Relaxed structures from a DFT study of H at the Σ5 (001) twist grain boundary in fcc Ir

They can include metastable forms and reference structures, such as a clean host or a free molecule. Learned potentials proposed many of the starting structures, and made any amorphous part.

A periodic cell (HIr140), relaxed in r2SCAN with the first 20 atoms held:
141
Lattice="6.0794 6.0794 0 -6.0794 6.0794 0 -1.2228 -2.4329 27.4378" pbc="T T T"
Ir -0.001 0.001 0.864
Ir -0.001 6.08 0.864
Ir -1.23 2.445 1.172
Ir 1.23 3.635 1.172
Ir -2.444 4.85 1.172
Ir 3.635 4.849 1.172
Ir -3.634 7.31 1.171
Ir 2.445 7.31 1.171
Ir -1.23 8.524 1.172
Ir 1.23 9.714 1.172
Ir -1.815 -0.624 26.271
Ir -0.621 1.839 26.271
Ir -3.026 3.052 26.274
Ir 3.053 3.052 26.274
Ir -5.492 4.243 26.271
Ir 0.587 4.243 26.271
Ir -1.815 5.455 26.271
Ir -0.621 7.919 26.271
Ir -4.259 6.686 26.572
Ir 1.82 6.686 26.572
Ir 0.607 1.81 2.998
Ir -3.038 3.039 3.038
Ir 3.04 3.04 3.038
Ir -0.604 4.269 2.999
Ir -4.266 5.473 2.999
Ir 1.813 5.473 3
Ir -1.81 6.686 2.999
Ir 4.27 6.685 3
Ir 0.607 7.889 2.998
Ir -0.603 10.348 2.999
Ir 0.002 0 4.937
Ir -1.202 2.435 4.936
Ir 1.206 3.644 4.936
Ir -2.432 4.876 4.935
Ir 3.647 4.874 4.935
Ir 0.003 6.079 4.937
Ir -3.643 7.283 4.935
Ir 2.437 7.284 4.935
Ir -1.203 8.513 4.934
Ir 1.207 9.725 4.934
Ir 0.626 1.82 6.855
Ir -3.037 3.041 6.856
Ir 3.042 3.037 6.855
Ir -0.621 4.258 6.856
Ir -4.256 5.456 6.857
Ir 1.823 5.456 6.856
Ir -1.818 6.701 6.856
Ir 4.262 6.702 6.855
Ir 0.626 7.9 6.854
Ir -0.621 10.337 6.855
Ir 0.005 -0.002 8.777
Ir -1.2 2.434 8.777
Ir 1.207 3.643 8.777
Ir -2.432 4.875 8.78
Ir 3.648 4.871 8.771
Ir 0.002 6.079 8.777
Ir -3.642 7.282 8.78
Ir 2.437 7.286 8.771
Ir -1.2 8.512 8.776
Ir 1.207 9.724 8.776
Ir -1.815 0.595 10.698
Ir 0.611 1.806 10.709
Ir -3.043 3.038 10.671
Ir 3.051 3.038 10.671
Ir -0.603 4.273 10.71
Ir -4.266 5.473 10.719
Ir 1.821 5.483 10.699
Ir -1.807 6.684 10.719
Ir 0.608 7.891 10.717
Ir -0.6 10.347 10.717
Ir -1.263 2.417 12.517
Ir -4.845 3.635 12.549
Ir 1.273 3.66 12.519
Ir 3.641 4.85 12.547
Ir 2.448 7.306 12.549
Ir -1.224 8.523 12.549
Ir -2.444 4.843 12.551
Ir -3.626 7.313 12.553
Ir 0.01 -0.007 12.857
Ir 0.004 6.082 12.857
H 0.001 3.038 13.717
Ir -3.048 3.042 14.586
Ir 3.042 3.036 14.585
Ir -0.626 1.771 14.925
Ir -5.488 4.269 14.892
Ir 0.617 4.307 14.925
Ir -1.808 5.486 14.888
Ir 4.265 5.48 14.892
Ir -4.279 6.673 14.887
Ir 1.807 6.678 14.89
Ir -0.602 7.887 14.894
Ir -2.448 1.218 16.742
Ir 1.231 2.429 16.732
Ir -1.236 3.648 16.729
Ir -3.652 4.852 16.724
Ir 2.438 4.86 16.744
Ir -2.438 7.304 16.724
Ir 1.226 8.512 16.724
Ir -1.231 9.724 16.721
Ir -0.002 -0.006 16.772
Ir -0.002 6.088 16.773
Ir -1.835 -0.606 18.67
Ir -0.608 1.833 18.664
Ir -3.045 3.04 18.657
Ir 3.037 3.037 18.658
Ir -5.476 4.243 18.665
Ir 0.602 4.244 18.664
Ir -1.839 5.475 18.662
Ir -4.248 6.683 18.669
Ir 1.828 6.684 18.677
Ir -0.609 7.913 18.665
Ir 0 -0.008 20.594
Ir -2.428 1.225 20.586
Ir -4.873 2.421 20.588
Ir 1.207 2.421 20.586
Ir -1.221 3.655 20.579
Ir -3.651 4.863 20.585
Ir 2.428 4.862 20.586
Ir -0.003 6.071 20.593
Ir -2.429 7.304 20.585
Ir -1.22 9.735 20.58
Ir -1.825 -0.597 22.507
Ir -0.613 1.814 22.507
Ir -3.054 3.042 22.501
Ir 3.026 3.043 22.501
Ir -5.462 4.252 22.508
Ir 0.615 4.251 22.507
Ir -1.826 5.481 22.508
Ir -4.257 6.688 22.512
Ir 1.821 6.687 22.512
Ir -0.615 7.893 22.508
Ir 0.008 0.002 24.448
Ir -2.449 1.215 24.444
Ir -4.864 2.422 24.442
Ir 1.215 2.423 24.443
Ir -1.221 3.645 24.402
Ir -3.651 4.873 24.442
Ir 2.429 4.873 24.441
Ir 0.009 6.08 24.448
Ir -2.449 7.294 24.445
Ir -1.221 9.725 24.402

A periodic cell (HIr140), relaxed in r2SCAN with the first 20 atoms held:
141
Lattice="6.0794 6.0794 0 -6.0794 6.0794 0 -1.2228 -2.4329 27.4378" pbc="T T T"
Ir -0.001 0.001 0.864
Ir -0.001 6.08 0.864
Ir -1.23 2.445 1.172
Ir 1.23 3.635 1.172
Ir -2.444 4.85 1.172
Ir 3.635 4.849 1.172
Ir -3.634 7.31 1.171
Ir 2.445 7.31 1.171
Ir -1.23 8.524 1.172
Ir 1.23 9.714 1.172
Ir -1.815 -0.624 26.271
Ir -0.621 1.839 26.271
Ir -3.026 3.052 26.274
Ir 3.053 3.052 26.274
Ir -5.492 4.243 26.271
Ir 0.587 4.243 26.271
Ir -1.815 5.455 26.271
Ir -0.621 7.919 26.271
Ir -4.259 6.686 26.572
Ir 1.82 6.686 26.572
Ir 0.606 1.811 2.998
Ir -3.039 3.041 3.038
Ir 3.04 3.04 3.038
Ir -0.604 4.269 2.999
Ir -4.267 5.474 3
Ir 1.813 5.474 3
Ir -1.81 6.686 2.999
Ir 4.269 6.686 2.999
Ir 0.607 7.89 2.998
Ir -0.604 10.349 2.998
Ir 0.001 0.001 4.937
Ir -1.203 2.435 4.935
Ir 1.206 3.645 4.936
Ir -2.434 4.876 4.935
Ir 3.647 4.875 4.934
Ir 0.001 6.08 4.937
Ir -3.643 7.284 4.936
Ir 2.436 7.285 4.934
Ir -1.202 8.514 4.935
Ir 1.205 9.726 4.935
Ir 0.625 1.821 6.855
Ir -3.04 3.04 6.856
Ir 3.043 3.04 6.856
Ir -0.622 4.26 6.856
Ir -4.258 5.457 6.856
Ir 1.823 5.457 6.855
Ir -1.819 6.703 6.855
Ir 4.26 6.703 6.854
Ir 0.625 7.901 6.856
Ir -0.621 10.338 6.857
Ir 0.001 -0.001 8.777
Ir -1.205 2.434 8.772
Ir 1.209 3.646 8.772
Ir -2.434 4.876 8.777
Ir 3.647 4.877 8.776
Ir 0.003 6.081 8.777
Ir -3.643 7.283 8.777
Ir 2.435 7.283 8.776
Ir -1.202 8.514 8.78
Ir 1.206 9.724 8.78
Ir -1.811 0.605 10.716
Ir 0.598 1.818 10.7
Ir -3.038 3.032 10.671
Ir 3.043 3.047 10.67
Ir -0.594 4.264 10.7
Ir -4.271 5.473 10.708
Ir 1.815 5.476 10.716
Ir -1.805 6.687 10.708
Ir 0.608 7.89 10.72
Ir -0.603 10.35 10.72
Ir -1.223 2.442 12.547
Ir 1.231 3.64 12.547
Ir -2.419 4.81 12.518
Ir 3.636 4.848 12.549
Ir -3.655 7.35 12.518
Ir -4.843 3.636 12.55
Ir 2.45 7.311 12.551
Ir -1.229 8.525 12.55
Ir 0 -0.003 12.857
Ir 0.01 6.08 12.857
H -3.039 6.082 13.728
Ir -3.048 3.036 14.586
Ir 3.036 3.045 14.586
Ir -0.608 1.811 14.896
Ir -5.492 4.273 14.891
Ir 0.593 4.267 14.894
Ir -1.773 5.458 14.921
Ir 4.265 5.485 14.89
Ir -4.318 6.702 14.917
Ir 1.802 6.676 14.888
Ir -0.603 7.884 14.893
Ir -2.442 1.223 16.727
Ir 1.217 2.441 16.741
Ir -1.227 3.636 16.738
Ir -3.656 4.85 16.733
Ir 2.427 4.855 16.727
Ir -2.439 7.308 16.733
Ir 1.225 8.511 16.721
Ir -1.235 9.726 16.718
Ir -0.012 0.001 16.773
Ir 0.003 6.082 16.773
Ir -1.842 -0.605 18.665
Ir -0.611 1.83 18.669
Ir -3.047 3.038 18.657
Ir 3.034 3.04 18.657
Ir -5.479 4.244 18.661
Ir 0.601 4.248 18.67
Ir -1.841 5.476 18.664
Ir -4.25 6.683 18.671
Ir 1.83 6.684 18.672
Ir -0.611 7.913 18.661
Ir -0.004 -0.009 20.593
Ir -2.43 1.225 20.587
Ir -4.875 2.422 20.585
Ir 1.205 2.422 20.587
Ir -1.223 3.655 20.579
Ir -3.653 4.863 20.586
Ir 2.426 4.863 20.587
Ir -0.004 6.073 20.593
Ir -2.43 7.305 20.586
Ir -1.223 9.734 20.578
Ir -1.826 -0.598 22.508
Ir -0.615 1.814 22.508
Ir -3.055 3.043 22.501
Ir 3.024 3.043 22.501
Ir -5.464 4.251 22.507
Ir 0.614 4.252 22.507
Ir -1.826 5.482 22.507
Ir -4.259 6.687 22.512
Ir 1.82 6.688 22.513
Ir -0.616 7.894 22.508
Ir 0.008 0.001 24.448
Ir -2.45 1.215 24.445
Ir -4.865 2.422 24.443
Ir 1.215 2.423 24.442
Ir -1.221 3.645 24.402
Ir -3.651 4.873 24.441
Ir 2.428 4.873 24.441
Ir 0.007 6.08 24.448
Ir -2.45 7.295 24.445
Ir -1.221 9.725 24.402

A periodic cell (HIr140), relaxed in r2SCAN with the first 20 atoms held:
141
Lattice="6.0794 6.0794 0 -6.0794 6.0794 0 -1.2228 -2.4329 27.4378" pbc="T T T"
Ir -0.001 0.001 0.864
Ir -0.001 6.08 0.864
Ir -1.23 2.445 1.172
Ir 1.23 3.635 1.172
Ir -2.444 4.85 1.172
Ir 3.635 4.849 1.172
Ir -3.634 7.31 1.171
Ir 2.445 7.31 1.171
Ir -1.23 8.524 1.172
Ir 1.23 9.714 1.172
Ir -1.815 -0.624 26.271
Ir -0.621 1.839 26.271
Ir -3.026 3.052 26.274
Ir 3.053 3.052 26.274
Ir -5.492 4.243 26.271
Ir 0.587 4.243 26.271
Ir -1.815 5.455 26.271
Ir -0.621 7.919 26.271
Ir -4.259 6.686 26.572
Ir 1.82 6.686 26.572
Ir 0.606 1.81 2.999
Ir -3.039 3.04 3.038
Ir 3.041 3.04 3.038
Ir -0.604 4.268 2.999
Ir -4.267 5.473 3
Ir 1.813 5.473 3
Ir -1.81 6.685 3
Ir 4.269 6.685 2.999
Ir 0.606 7.889 2.998
Ir -0.604 10.348 2.999
Ir 0.002 0 4.938
Ir -1.204 2.433 4.936
Ir 1.205 3.644 4.936
Ir -2.434 4.874 4.936
Ir 3.646 4.875 4.935
Ir 0.001 6.079 4.938
Ir -3.643 7.284 4.936
Ir 2.436 7.283 4.936
Ir -1.202 8.514 4.936
Ir 1.206 9.724 4.936
Ir 0.625 1.819 6.856
Ir -3.039 3.038 6.857
Ir 3.042 3.039 6.857
Ir -0.622 4.256 6.857
Ir -4.258 5.455 6.857
Ir 1.821 5.457 6.855
Ir -1.819 6.701 6.855
Ir 4.26 6.701 6.858
Ir 0.625 7.9 6.857
Ir -0.622 10.339 6.856
Ir 0.001 -0.001 8.778
Ir -1.204 2.433 8.781
Ir 1.211 3.642 8.773
Ir -2.434 4.872 8.778
Ir 3.648 4.873 8.779
Ir 0.002 6.075 8.772
Ir -3.643 7.283 8.778
Ir 2.436 7.283 8.781
Ir -1.203 8.511 8.777
Ir 1.206 9.723 8.779
Ir -1.811 0.605 10.718
Ir 0.608 1.81 10.719
Ir -3.038 3.04 10.681
Ir 3.039 3.039 10.678
Ir -0.591 4.259 10.702
Ir -4.269 5.48 10.707
Ir 1.814 5.472 10.716
Ir -1.812 6.684 10.707
Ir 0.604 7.879 10.709
Ir -0.609 10.346 10.71
Ir -1.221 2.442 12.547
Ir -4.891 3.624 12.524
Ir 1.232 3.637 12.55
Ir -2.404 4.873 12.527
Ir 2.45 7.307 12.549
Ir -1.233 8.521 12.545
Ir 3.632 4.846 12.551
Ir -3.632 7.31 12.553
Ir -0.008 0.008 12.861
Ir 0.007 6.079 12.865
H -3.725 4.371 13.735
Ir -3.009 2.98 14.628
Ir 3.033 3.041 14.581
Ir -0.594 1.805 14.898
Ir -5.524 4.278 14.9
Ir 0.594 4.269 14.894
Ir -1.793 5.504 14.894
Ir 4.263 5.484 14.893
Ir -4.279 6.692 14.897
Ir 1.798 6.669 14.889
Ir -0.604 7.895 14.896
Ir -2.441 1.228 16.727
Ir 1.225 2.437 16.73
Ir -1.228 3.65 16.725
Ir -3.653 4.861 16.731
Ir 2.426 4.856 16.729
Ir -2.44 7.308 16.727
Ir 1.22 8.512 16.729
Ir -1.235 9.726 16.728
Ir -0.004 0.003 16.77
Ir -0.003 6.082 16.767
Ir -1.841 -0.604 18.664
Ir -0.612 1.835 18.663
Ir -3.046 3.042 18.658
Ir 3.033 3.042 18.661
Ir -5.478 4.246 18.663
Ir 0.601 4.247 18.664
Ir -1.84 5.476 18.662
Ir -4.25 6.686 18.669
Ir 1.83 6.686 18.669
Ir -0.611 7.914 18.663
Ir -0.004 -0.006 20.591
Ir -2.429 1.227 20.585
Ir -4.874 2.423 20.585
Ir 1.204 2.424 20.585
Ir -1.223 3.657 20.579
Ir -3.653 4.864 20.585
Ir 2.428 4.866 20.586
Ir -0.004 6.073 20.591
Ir -2.431 7.305 20.585
Ir -1.221 9.734 20.579
Ir -1.826 -0.597 22.506
Ir -0.615 1.815 22.507
Ir -3.055 3.044 22.5
Ir 3.024 3.043 22.5
Ir -5.464 4.252 22.507
Ir 0.615 4.253 22.507
Ir -1.826 5.483 22.507
Ir -4.259 6.688 22.512
Ir 1.821 6.688 22.512
Ir -0.615 7.894 22.506
Ir 0.008 0.002 24.447
Ir -2.45 1.216 24.445
Ir -4.865 2.423 24.442
Ir 1.214 2.423 24.442
Ir -1.221 3.646 24.402
Ir -3.651 4.873 24.441
Ir 2.428 4.874 24.441
Ir 0.008 6.081 24.447
Ir -2.45 7.295 24.445
Ir -1.221 9.725 24.401

A periodic cell (HIr140), relaxed in r2SCAN with the first 20 atoms held:
141
Lattice="6.0794 6.0794 0 -6.0794 6.0794 0 -1.2228 -2.4329 27.4378" pbc="T T T"
Ir -0.001 0.001 0.864
Ir -0.001 6.08 0.864
Ir -1.23 2.445 1.172
Ir 1.23 3.635 1.172
Ir -2.444 4.85 1.172
Ir 3.635 4.849 1.172
Ir -3.634 7.31 1.171
Ir 2.445 7.31 1.171
Ir -1.23 8.524 1.172
Ir 1.23 9.714 1.172
Ir -1.815 -0.624 26.271
Ir -0.621 1.839 26.271
Ir -3.026 3.052 26.274
Ir 3.053 3.052 26.274
Ir -5.492 4.243 26.271
Ir 0.587 4.243 26.271
Ir -1.815 5.455 26.271
Ir -0.621 7.919 26.271
Ir -4.259 6.686 26.572
Ir 1.82 6.686 26.572
Ir 0.607 1.811 2.999
Ir -3.039 3.041 3.038
Ir 3.04 3.04 3.038
Ir -0.604 4.269 2.999
Ir -4.267 5.474 3.001
Ir 1.813 5.474 3
Ir -1.81 6.686 3
Ir 4.27 6.686 3
Ir 0.606 7.89 2.998
Ir -0.604 10.348 2.999
Ir 0.002 0.001 4.938
Ir -1.203 2.436 4.936
Ir 1.206 3.646 4.936
Ir -2.433 4.876 4.936
Ir 3.647 4.876 4.936
Ir 0.002 6.08 4.938
Ir -3.642 7.285 4.936
Ir 2.436 7.284 4.935
Ir -1.203 8.515 4.936
Ir 1.205 9.725 4.936
Ir 0.626 1.823 6.856
Ir -3.038 3.041 6.857
Ir 3.042 3.042 6.857
Ir -0.621 4.26 6.857
Ir -4.257 5.458 6.856
Ir 1.823 5.458 6.859
Ir -1.818 6.703 6.856
Ir 4.262 6.702 6.854
Ir 0.625 7.899 6.856
Ir -0.622 10.339 6.858
Ir 0.002 0.004 8.772
Ir -1.207 2.436 8.773
Ir 1.208 3.646 8.781
Ir -2.433 4.875 8.777
Ir 3.647 4.875 8.781
Ir 0.003 6.08 8.778
Ir -3.642 7.286 8.778
Ir 2.435 7.285 8.78
Ir -1.202 8.515 8.779
Ir 1.207 9.726 8.777
Ir -1.811 0.607 10.717
Ir 0.595 1.821 10.703
Ir -3.033 3.039 10.678
Ir 3.043 3.038 10.681
Ir -0.604 4.27 10.719
Ir -4.264 5.475 10.707
Ir 1.815 5.474 10.718
Ir -1.807 6.679 10.708
Ir 0.614 7.893 10.71
Ir -0.6 10.36 10.709
Ir -1.225 2.443 12.55
Ir -4.839 3.639 12.545
Ir 1.228 3.639 12.547
Ir 3.635 4.849 12.548
Ir -3.67 7.284 12.53
Ir -1.18 8.535 12.523
Ir -2.441 4.848 12.552
Ir 2.453 7.312 12.553
Ir 0.002 -0.004 12.865
Ir 0.018 6.069 12.861
H -2.351 7.791 13.732
Ir -3.045 3.038 14.581
Ir 2.996 3.097 14.629
Ir -0.61 1.808 14.896
Ir -5.491 4.262 14.894
Ir 0.578 4.271 14.896
Ir -1.814 5.468 14.899
Ir 4.269 5.49 14.89
Ir -4.299 6.654 14.893
Ir 1.803 6.675 14.891
Ir -0.572 7.879 14.903
Ir -2.441 1.221 16.728
Ir 1.218 2.427 16.728
Ir -1.235 3.639 16.726
Ir -3.655 4.849 16.728
Ir 2.425 4.849 16.727
Ir -2.443 7.296 16.73
Ir 1.225 8.51 16.732
Ir -1.23 9.725 16.726
Ir -0.007 -0.001 16.767
Ir -0.006 6.077 16.77
Ir -1.843 -0.608 18.662
Ir -0.612 1.83 18.664
Ir -3.047 3.035 18.661
Ir 3.032 3.035 18.657
Ir -5.479 4.242 18.663
Ir 0.602 4.242 18.663
Ir -1.842 5.472 18.662
Ir -4.252 6.682 18.67
Ir 1.828 6.682 18.671
Ir -0.612 7.91 18.663
Ir -0.004 -0.01 20.591
Ir -2.432 1.222 20.586
Ir -4.877 2.421 20.587
Ir 1.204 2.419 20.586
Ir -1.222 3.653 20.578
Ir -3.653 4.861 20.585
Ir 2.425 4.86 20.586
Ir -0.004 6.069 20.591
Ir -2.431 7.302 20.585
Ir -1.224 9.733 20.578
Ir -1.827 -0.599 22.507
Ir -0.616 1.812 22.507
Ir -3.055 3.042 22.5
Ir 3.024 3.041 22.5
Ir 0.614 4.25 22.506
Ir -5.465 4.25 22.506
Ir -1.827 5.48 22.507
Ir -4.26 6.686 22.511
Ir 1.819 6.686 22.511
Ir -0.616 7.892 22.507
Ir 0.007 0 24.447
Ir -2.45 1.214 24.445
Ir -4.865 2.422 24.442
Ir 1.214 2.422 24.442
Ir -1.221 3.645 24.401
Ir -3.651 4.872 24.441
Ir 2.428 4.872 24.441
Ir 0.008 6.08 24.447
Ir -2.45 7.294 24.445
Ir -1.222 9.724 24.402

A periodic cell (HIr140), relaxed in r2SCAN with the first 20 atoms held:
141
Lattice="6.0794 6.0794 0 -6.0794 6.0794 0 -1.2228 -2.4329 27.4378" pbc="T T T"
Ir -0.001 0.001 0.864
Ir -0.001 6.08 0.864
Ir -1.23 2.445 1.172
Ir 1.23 3.635 1.172
Ir -2.444 4.85 1.172
Ir 3.635 4.849 1.172
Ir -3.634 7.31 1.171
Ir 2.445 7.31 1.171
Ir -1.23 8.524 1.172
Ir 1.23 9.714 1.172
Ir -1.815 -0.624 26.271
Ir -0.621 1.839 26.271
Ir -3.026 3.052 26.274
Ir 3.053 3.052 26.274
Ir -5.492 4.243 26.271
Ir 0.587 4.243 26.271
Ir -1.815 5.455 26.271
Ir -0.621 7.919 26.271
Ir -4.259 6.686 26.572
Ir 1.82 6.686 26.572
Ir 0.606 1.811 2.999
Ir -3.04 3.04 3.038
Ir 3.04 3.04 3.038
Ir -0.605 4.269 2.999
Ir -4.267 5.474 3
Ir 1.812 5.474 3
Ir -1.811 6.686 3
Ir 4.269 6.686 3
Ir 0.606 7.89 2.998
Ir -0.604 10.348 2.999
Ir 0.001 0.001 4.938
Ir -1.205 2.435 4.936
Ir 1.204 3.646 4.936
Ir -2.434 4.876 4.936
Ir 3.646 4.875 4.936
Ir 0 6.08 4.938
Ir -3.644 7.285 4.936
Ir 2.435 7.284 4.935
Ir -1.204 8.514 4.936
Ir 1.204 9.725 4.936
Ir 0.623 1.822 6.857
Ir -3.04 3.041 6.858
Ir 3.039 3.04 6.858
Ir -0.624 4.259 6.856
Ir -4.258 5.458 6.857
Ir 1.82 5.457 6.856
Ir -1.821 6.703 6.856
Ir 4.257 6.702 6.855
Ir 0.624 7.9 6.856
Ir -0.622 10.337 6.856
Ir -0.002 0.001 8.773
Ir -1.205 2.435 8.777
Ir 1.204 3.647 8.778
Ir -2.435 4.875 8.779
Ir 3.645 4.876 8.777
Ir -0.002 6.08 8.777
Ir -3.646 7.284 8.78
Ir 2.434 7.283 8.78
Ir -1.204 8.514 8.778
Ir 1.204 9.725 8.778
Ir -1.812 0.606 10.714
Ir 0.601 1.811 10.712
Ir -3.038 3.039 10.677
Ir 3.04 3.039 10.673
Ir -0.608 4.264 10.713
Ir -4.271 5.475 10.714
Ir 1.809 5.476 10.715
Ir -1.818 6.685 10.712
Ir 0.607 7.895 10.712
Ir -0.605 10.351 10.71
Ir -1.226 2.441 12.548
Ir -4.854 3.638 12.547
Ir 1.235 3.627 12.545
Ir -2.465 4.829 12.545
Ir 3.635 4.851 12.546
Ir -3.647 7.311 12.541
Ir -1.234 8.557 12.541
Ir 2.457 7.315 12.55
Ir 0.064 6.045 12.816
Ir 0.003 -0.001 12.862
H -1.335 6.76 13.703
Ir -3.048 3.037 14.577
Ir 3.024 3.053 14.582
Ir -0.605 1.809 14.893
Ir -5.489 4.276 14.896
Ir 0.591 4.264 14.894
Ir -1.84 5.446 14.912
Ir 4.267 5.487 14.889
Ir -4.279 6.678 14.886
Ir 1.803 6.675 14.89
Ir -0.595 7.931 14.921
Ir -2.439 1.223 16.725
Ir 1.224 2.431 16.722
Ir -1.225 3.634 16.735
Ir -3.654 4.856 16.734
Ir 2.426 4.856 16.724
Ir -2.448 7.306 16.735
Ir 1.235 8.515 16.731
Ir -1.232 9.732 16.728
Ir -0.005 0.004 16.765
Ir -0.006 6.081 16.763
Ir -1.84 -0.606 18.662
Ir -0.609 1.828 18.668
Ir -3.043 3.039 18.662
Ir 3.033 3.04 18.657
Ir -5.477 4.246 18.663
Ir 0.601 4.246 18.661
Ir -1.839 5.476 18.663
Ir -4.251 6.683 18.671
Ir 1.829 6.684 18.667
Ir -0.61 7.912 18.662
Ir -0.003 -0.008 20.592
Ir -2.431 1.226 20.587
Ir -4.874 2.422 20.585
Ir 1.206 2.422 20.585
Ir -1.221 3.656 20.578
Ir -3.652 4.863 20.586
Ir 2.427 4.863 20.584
Ir -0.002 6.072 20.592
Ir -2.43 7.305 20.585
Ir -1.224 9.734 20.579
Ir -1.826 -0.598 22.507
Ir -0.614 1.814 22.507
Ir -3.055 3.043 22.5
Ir 3.024 3.043 22.5
Ir -5.465 4.251 22.506
Ir 0.616 4.252 22.507
Ir -1.826 5.482 22.507
Ir -4.259 6.687 22.511
Ir 1.821 6.688 22.511
Ir -0.615 7.893 22.506
Ir 0.008 0.001 24.447
Ir -2.45 1.215 24.445
Ir -4.865 2.422 24.442
Ir 1.215 2.423 24.442
Ir -1.221 3.646 24.402
Ir -3.651 4.873 24.441
Ir 2.429 4.873 24.441
Ir 0.008 6.081 24.448
Ir -2.45 7.295 24.444
Ir -1.221 9.725 24.401

A periodic cell (HIr140), relaxed in r2SCAN with the first 20 atoms held:
141
Lattice="6.0794 6.0794 0 -6.0794 6.0794 0 -1.2228 -2.4329 27.4378" pbc="T T T"
Ir -0.001 0.001 0.864
Ir -0.001 6.08 0.864
Ir -1.23 2.445 1.172
Ir 1.23 3.635 1.172
Ir -2.444 4.85 1.172
Ir 3.635 4.849 1.172
Ir -3.634 7.31 1.171
Ir 2.445 7.31 1.171
Ir -1.23 8.524 1.172
Ir 1.23 9.714 1.172
Ir -1.815 -0.624 26.271
Ir -0.621 1.839 26.271
Ir -3.026 3.052 26.274
Ir 3.053 3.052 26.274
Ir -5.492 4.243 26.271
Ir 0.587 4.243 26.271
Ir -1.815 5.455 26.271
Ir -0.621 7.919 26.271
Ir -4.259 6.686 26.572
Ir 1.82 6.686 26.572
Ir 0.607 1.81 2.999
Ir -3.039 3.04 3.038
Ir 3.041 3.04 3.038
Ir -0.604 4.269 2.999
Ir -4.266 5.474 3
Ir 1.813 5.473 3
Ir -1.809 6.686 2.999
Ir 4.27 6.685 3
Ir 0.607 7.889 2.999
Ir -0.603 10.348 2.999
Ir 0.002 0 4.938
Ir -1.202 2.435 4.936
Ir 1.207 3.645 4.936
Ir -2.432 4.876 4.936
Ir 3.648 4.875 4.936
Ir 0.002 6.079 4.938
Ir -3.642 7.284 4.936
Ir 2.438 7.284 4.935
Ir -1.202 8.514 4.936
Ir 1.206 9.725 4.935
Ir 0.627 1.821 6.856
Ir -3.037 3.04 6.857
Ir 3.044 3.04 6.857
Ir -0.62 4.259 6.856
Ir -4.258 5.457 6.856
Ir 1.825 5.456 6.857
Ir -1.818 6.702 6.857
Ir 4.263 6.702 6.856
Ir 0.626 7.9 6.855
Ir -0.62 10.338 6.859
Ir 0.003 -0.001 8.777
Ir -1.201 2.434 8.778
Ir 1.21 3.644 8.778
Ir -2.43 4.874 8.777
Ir 3.648 4.873 8.78
Ir 0.007 6.08 8.772
Ir -3.641 7.284 8.779
Ir 2.439 7.288 8.773
Ir -1.202 8.513 8.782
Ir 1.209 9.725 8.779
Ir -1.809 0.606 10.718
Ir 0.602 1.809 10.709
Ir -3.037 3.036 10.678
Ir 3.042 3.039 10.681
Ir -0.602 4.267 10.709
Ir -4.263 5.468 10.709
Ir 1.823 5.486 10.701
Ir -1.798 6.682 10.708
Ir 0.61 7.891 10.719
Ir -0.601 10.347 10.719
Ir -4.844 3.634 12.55
Ir 1.208 3.677 12.529
Ir -2.441 4.841 12.545
Ir 3.639 4.853 12.547
Ir -3.617 7.265 12.525
Ir -1.223 8.525 12.548
Ir -1.225 2.442 12.551
Ir 2.45 7.309 12.552
Ir -0.003 -0.015 12.861
Ir 0.003 6.082 12.865
H 1.7 2.358 13.728
Ir -3.046 3.039 14.581
Ir 3.092 3.072 14.627
Ir -0.62 1.808 14.903
Ir -5.489 4.266 14.895
Ir 0.569 4.29 14.897
Ir -1.82 5.485 14.892
Ir 4.269 5.495 14.893
Ir -4.285 6.642 14.897
Ir 1.802 6.68 14.89
Ir -0.597 7.884 14.895
Ir -2.446 1.225 16.732
Ir 1.217 2.434 16.727
Ir -1.238 3.646 16.722
Ir -3.655 4.852 16.734
Ir 2.422 4.86 16.73
Ir -2.44 7.3 16.732
Ir 1.223 8.511 16.726
Ir -1.238 9.725 16.721
Ir -0.006 0.002 16.769
Ir -0.005 6.082 16.767
Ir -1.842 -0.606 18.663
Ir -0.612 1.833 18.661
Ir -3.049 3.039 18.661
Ir 3.03 3.039 18.658
Ir -5.48 4.245 18.664
Ir 0.6 4.245 18.663
Ir -1.842 5.474 18.663
Ir -4.251 6.684 18.67
Ir 1.827 6.684 18.671
Ir -0.612 7.914 18.662
Ir -0.005 -0.008 20.591
Ir -2.432 1.224 20.584
Ir -4.877 2.423 20.586
Ir 1.204 2.422 20.586
Ir -1.223 3.655 20.578
Ir -3.653 4.865 20.586
Ir 2.425 4.863 20.586
Ir -0.005 6.072 20.591
Ir -2.431 7.306 20.585
Ir -1.224 9.736 20.578
Ir -1.827 -0.598 22.506
Ir -0.616 1.814 22.507
Ir -3.055 3.042 22.5
Ir 3.024 3.043 22.5
Ir -5.465 4.252 22.506
Ir 0.614 4.252 22.507
Ir -1.827 5.482 22.506
Ir -4.26 6.688 22.512
Ir 1.819 6.688 22.511
Ir -0.616 7.894 22.507
Ir 0.008 0.001 24.447
Ir -2.45 1.215 24.445
Ir -4.865 2.423 24.442
Ir 1.214 2.423 24.442
Ir -1.222 3.645 24.402
Ir -3.651 4.873 24.441
Ir 2.428 4.873 24.441
Ir 0.007 6.081 24.447
Ir -2.45 7.295 24.445
Ir -1.222 9.725 24.402
